Relaxed structures from a DFT study of one Fe atom on free-standing monolayer 1H-WS2 with a vacancy of one W and three of its S neighbours (cut from the upper face)

They can include metastable forms and reference structures, such as a clean host or a free molecule. Learned potentials proposed many of the starting structures, and made any amorphous part.

A slab (FeS51W26), relaxed in r2SCAN+rVV10:
78
Lattice="14.2655 8.2362 0 -14.2655 8.2362 0 0 0 17" pbc="T T F"
S -3.143 1.84 6.891
S 0.076 1.753 6.87
S -1.581 4.566 6.9
S 1.622 4.577 6.907
S 0.017 7.348 6.944
S 9.553 7.361 6.912
S -3.122 12.816 6.921
S -7.939 4.605 7.017
S -4.753 4.576 6.984
S 4.767 4.58 6.957
S 7.941 4.589 6.952
S -9.583 7.32 7
S -6.353 7.324 6.992
S -3.164 7.327 6.966
S 3.192 7.345 6.966
S 6.362 7.352 6.968
S -11.11 10.003 6.958
S -7.927 10.07 6.969
S -4.742 10.072 6.968
S -1.56 10.097 6.963
S 1.6 10.107 6.975
S 4.765 10.112 6.995
S 7.948 10.097 6.987
S 0.074 12.895 6.96
S 3.147 12.911 7.005
S -1.391 15.591 6.988
Fe 0.056 0.119 8.372
W -1.5 2.703 8.399
W 1.532 2.74 8.424
W 11.191 8.245 8.417
W -4.696 2.74 8.532
W 4.742 2.749 8.519
W -3.141 5.478 8.515
W 0.017 5.476 8.47
W 3.178 5.491 8.511
W 6.357 5.509 8.516
W 9.56 5.523 8.484
W -4.746 8.244 8.537
W -7.949 8.253 8.545
W -1.57 8.251 8.516
W 1.597 8.256 8.522
W 4.772 8.259 8.538
W 7.973 8.252 8.522
W -6.329 10.996 8.524
W -3.149 11.007 8.522
W 0.013 11.028 8.532
W 3.164 11.03 8.55
W -1.574 13.767 8.459
W -9.539 5.53 8.581
W -6.329 5.499 8.56
W -11.169 8.216 8.566
W 6.359 11.002 8.564
W 1.582 13.842 8.581
S -2.971 1.757 10.026
S -1.511 4.486 10.021
S 1.548 4.522 10.033
S 9.641 7.349 10.032
S -12.936 7.506 9.998
S 3.072 1.849 10.057
S -7.922 4.597 10.129
S -4.707 4.566 10.1
S 4.762 4.583 10.076
S 7.966 4.61 10.063
S -6.339 7.342 10.106
S -3.142 7.313 10.082
S 0.012 7.301 10.059
S 3.175 7.322 10.084
S 6.378 7.335 10.085
S -9.566 7.383 10.126
S -7.933 10.092 10.088
S -4.739 10.089 10.087
S -1.569 10.087 10.084
S 1.58 10.09 10.093
S 4.757 10.088 10.11
S 7.982 10.068 10.101
S -3.133 12.884 10.054
S -0.039 12.919 10.078
S 3.11 12.867 10.13

A slab (FeS51W26), relaxed in r2SCAN+rVV10:
78
Lattice="14.2655 8.2362 0 -14.2655 8.2362 0 0 0 17" pbc="T T F"
S 0.035 1.738 6.89
S -3.192 1.842 6.874
S -1.619 4.572 6.892
S 1.595 4.57 6.903
S 7.904 4.58 6.942
S -0.014 7.337 6.942
S 9.496 7.352 6.892
S -11.129 10.006 6.937
S -3.161 12.806 6.902
S 0.035 12.87 6.937
S -1.489 15.572 6.889
S -7.968 4.6 7.016
S -4.79 4.573 6.984
S 4.738 4.574 6.955
S -9.589 7.322 6.992
S -6.375 7.319 6.992
S -3.198 7.321 6.965
S 3.162 7.336 6.965
S 6.326 7.344 6.965
S -7.952 10.065 6.967
S -4.772 10.066 6.965
S -1.593 10.081 6.954
S 1.572 10.09 6.967
S 4.739 10.097 6.992
S 7.91 10.097 6.984
S 3.13 12.879 6.992
Fe -0.14 0.08 8.334
W -1.546 2.705 8.377
W 1.518 2.735 8.415
W 11.149 8.222 8.377
W -1.61 13.79 8.414
W -4.732 2.731 8.525
W 4.715 2.747 8.514
W -3.175 5.474 8.515
W -0.016 5.466 8.469
W 3.147 5.485 8.511
W 6.328 5.502 8.513
W 9.523 5.516 8.469
W -7.969 8.247 8.542
W -4.774 8.242 8.538
W -1.601 8.241 8.513
W 1.566 8.245 8.519
W 4.741 8.249 8.538
W 7.937 8.248 8.515
W -6.357 10.993 8.519
W -3.177 11.004 8.51
W -0.022 11.015 8.514
W 3.139 11.014 8.542
W -9.572 5.526 8.573
W -6.36 5.497 8.562
W -11.164 8.246 8.55
W 6.325 10.996 8.562
W 1.543 13.781 8.55
S -12.998 7.504 9.858
S -2.992 1.727 10.009
S -1.551 4.475 10.014
S 1.52 4.516 10.031
S 9.614 7.341 10.014
S -3.151 12.898 10.031
S 3.041 1.853 10.063
S -7.958 4.594 10.126
S -4.738 4.556 10.099
S 4.734 4.577 10.075
S 7.94 4.607 10.057
S -6.366 7.341 10.11
S -3.171 7.308 10.083
S -0.02 7.292 10.057
S 3.143 7.313 10.084
S 6.35 7.328 10.083
S -9.593 7.384 10.121
S -7.961 10.092 10.086
S -4.762 10.093 10.084
S -1.597 10.084 10.075
S 1.545 10.084 10.086
S 4.725 10.079 10.11
S 7.951 10.061 10.099
S -0.084 12.912 10.062
S 3.073 12.852 10.12

A slab (FeS51W26), relaxed in r2SCAN+rVV10:
78
Lattice="14.2655 8.2362 0 -14.2655 8.2362 0 0 0 17" pbc="T T F"
S -1.59 4.53 6.912
S 1.614 4.544 6.921
S 9.53 7.334 6.9
S 11.109 10.049 6.892
S -6.347 12.796 6.944
S -3.144 12.792 6.907
S -1.471 15.543 6.87
S 0.076 1.658 6.988
S -4.762 4.552 6.987
S 4.75 4.55 6.963
S -9.599 7.303 7.005
S -6.367 7.301 6.995
S -3.178 7.298 6.968
S 0.004 7.312 6.952
S 3.18 7.319 6.968
S 6.347 7.325 6.966
S -11.122 9.973 6.961
S -7.945 10.045 6.975
S -4.757 10.048 6.966
S -1.575 10.066 6.957
S 1.589 10.079 6.97
S 4.755 10.088 6.992
S 7.934 10.076 6.984
S 6.317 12.821 7.018
S 0.055 12.869 6.958
S 3.142 12.888 7
W -1.536 2.67 8.418
W 11.185 8.194 8.399
W -1.599 13.79 8.425
Fe -0.066 16.377 8.372
W 1.563 2.728 8.459
W 0.005 5.444 8.484
W -3.152 5.454 8.522
W 3.167 5.472 8.522
W 6.344 5.482 8.516
W -7.962 8.229 8.55
W -4.758 8.222 8.538
W -1.584 8.225 8.516
W 1.586 8.232 8.524
W 4.761 8.236 8.537
W 7.96 8.229 8.515
W 9.553 10.945 8.532
W -9.535 10.959 8.532
W -6.342 10.973 8.522
W -3.158 10.987 8.511
W -0.002 11.003 8.519
W 3.152 11.006 8.545
W -4.726 13.732 8.47
W -6.34 5.476 8.564
W -11.187 8.194 8.582
W 6.347 10.98 8.56
W 4.716 13.744 8.581
W 1.573 13.813 8.567
S -1.536 4.46 10.032
S 9.633 7.313 10.021
S 11.266 9.942 10.026
S -3.134 12.883 10.033
S 1.305 15.698 9.998
S 3.066 1.822 10.079
S -4.719 4.537 10.101
S 1.55 4.52 10.054
S 4.754 4.563 10.085
S -6.349 7.32 10.11
S -3.155 7.293 10.085
S -0.001 7.281 10.063
S 3.167 7.308 10.087
S 6.37 7.312 10.083
S -9.579 7.358 10.13
S 7.966 10.041 10.1
S -7.939 10.071 10.094
S -4.745 10.074 10.083
S -1.581 10.069 10.076
S 1.567 10.072 10.089
S 4.745 10.067 10.106
S -6.309 12.823 10.059
S 3.097 12.841 10.126
S 6.332 12.81 10.129
S -0.058 12.9 10.057

A slab (FeS51W26), relaxed in r2SCAN+rVV10:
78
Lattice="14.2655 8.2362 0 -14.2655 8.2362 0 0 0 17" pbc="T T F"
Fe 12.788 8.956 6.445
S -3.219 1.864 7.218
S 0.099 1.897 7.307
S 1.653 4.627 7.316
S -1.606 4.667 7.264
S 9.463 7.295 7.304
S -11.069 10.015 7.338
S -4.782 4.579 7.395
S 4.768 4.571 7.393
S -9.544 7.306 7.406
S -6.352 7.307 7.418
S -3.186 7.335 7.396
S 3.19 7.343 7.405
S 6.33 7.327 7.404
S 0.012 7.363 7.374
S -4.763 10.044 7.41
S -7.921 10.051 7.401
S -1.58 10.064 7.41
S 1.597 10.073 7.415
S 4.757 10.082 7.428
S 7.906 10.078 7.405
S -3.164 12.748 7.352
S -6.353 12.789 7.389
S 0.05 12.801 7.376
S 3.146 12.85 7.428
S 6.314 12.82 7.443
S -1.331 15.536 7.742
W -1.527 2.83 8.718
W 1.604 2.799 8.813
W 11.071 8.173 8.774
W -4.726 2.73 8.924
W -3.158 5.483 8.93
W 0.008 5.491 8.88
W 3.179 5.5 8.95
W 7.94 8.227 8.948
W -9.52 10.972 8.943
W -1.608 13.615 8.906
W -4.74 13.718 8.917
W -9.55 5.514 8.994
W -6.343 5.484 8.985
W 6.342 5.489 8.957
W -7.938 8.229 8.97
W -4.763 8.223 8.979
W -1.585 8.231 8.956
W 1.594 8.238 8.966
W 4.762 8.244 8.983
W -11.11 8.254 8.956
W -6.344 10.969 8.967
W -3.182 10.964 8.973
W 0.004 10.979 8.973
W 3.168 10.991 8.984
W 6.343 10.983 8.993
W 1.543 13.729 8.987
S -13.145 7.617 9.764
S -2.94 1.729 10.332
S -1.525 4.496 10.423
S 3.051 1.854 10.475
S -4.716 4.535 10.51
S 1.542 4.537 10.457
S 4.754 4.562 10.515
S -6.352 7.313 10.546
S -3.159 7.29 10.521
S 0.002 7.284 10.495
S 3.171 7.311 10.535
S 6.367 7.318 10.528
S 9.606 7.318 10.454
S -9.578 7.377 10.538
S -7.947 10.068 10.524
S -4.764 10.056 10.541
S -1.583 10.052 10.532
S 1.581 10.061 10.539
S 7.982 10.054 10.518
S -6.322 12.82 10.505
S -3.185 12.83 10.517
S 3.096 12.845 10.548
S -0.046 12.858 10.54
S -7.939 4.585 10.552
S 4.757 10.072 10.555

A slab (FeS51W26), relaxed in r2SCAN+rVV10:
78
Lattice="14.2655 8.2362 0 -14.2655 8.2362 0 0 0 17" pbc="T T F"
S 0.066 1.72 6.902
S -3.143 1.814 6.874
S -1.59 4.579 6.882
S 1.614 4.565 6.899
S 0.006 7.342 6.937
S 9.504 7.323 6.882
S -6.356 12.796 6.937
S -3.147 12.792 6.898
S -1.46 15.554 6.899
S -7.949 4.589 7.016
S -4.765 4.558 6.978
S 4.746 4.557 6.953
S -9.601 7.303 7
S -6.369 7.306 6.989
S -3.181 7.315 6.96
S 3.178 7.335 6.961
S 6.339 7.333 6.96
S -11.134 9.982 6.959
S -7.952 10.046 6.966
S -4.764 10.052 6.961
S -1.574 10.083 6.953
S 1.589 10.099 6.966
S 4.753 10.098 6.989
S 7.935 10.083 6.978
S 0.054 12.887 6.958
S 3.14 12.899 7
Fe 14.212 8.263 8.344
W -1.492 2.728 8.37
W 1.522 2.748 8.431
W 11.156 8.164 8.37
W -1.619 13.78 8.43
W -4.694 2.71 8.514
W 4.723 2.731 8.52
W -3.155 5.461 8.508
W 0.01 5.469 8.462
W 3.161 5.482 8.509
W 6.336 5.488 8.508
W -7.965 8.233 8.544
W -4.762 8.228 8.532
W -1.585 8.24 8.508
W 1.585 8.25 8.516
W 4.758 8.246 8.532
W 7.958 8.237 8.507
W -6.352 10.974 8.516
W -3.167 10.994 8.508
W -0.004 11.017 8.519
W 3.153 11.017 8.544
W -4.732 13.729 8.462
W -9.549 5.513 8.58
W -6.337 5.481 8.558
W -11.187 8.204 8.57
W 6.349 10.983 8.558
W 1.567 13.822 8.57
S -12.975 7.491 9.943
S -2.941 1.698 9.978
S -1.519 4.48 10.012
S 1.535 4.528 10.041
S 9.626 7.311 10.012
S -3.154 12.879 10.04
S 3.043 1.844 10.063
S -4.71 4.535 10.09
S -7.928 4.577 10.126
S 4.745 4.568 10.074
S 7.947 4.59 10.051
S -6.351 7.325 10.106
S -3.155 7.3 10.075
S -0.002 7.295 10.051
S 3.161 7.314 10.08
S 6.366 7.318 10.075
S -9.582 7.366 10.125
S 7.982 10.047 10.09
S -7.952 10.075 10.087
S -4.754 10.078 10.079
S -1.584 10.079 10.074
S 1.564 10.085 10.087
S 4.746 10.074 10.106
S -0.075 12.915 10.062
S 3.095 12.851 10.125
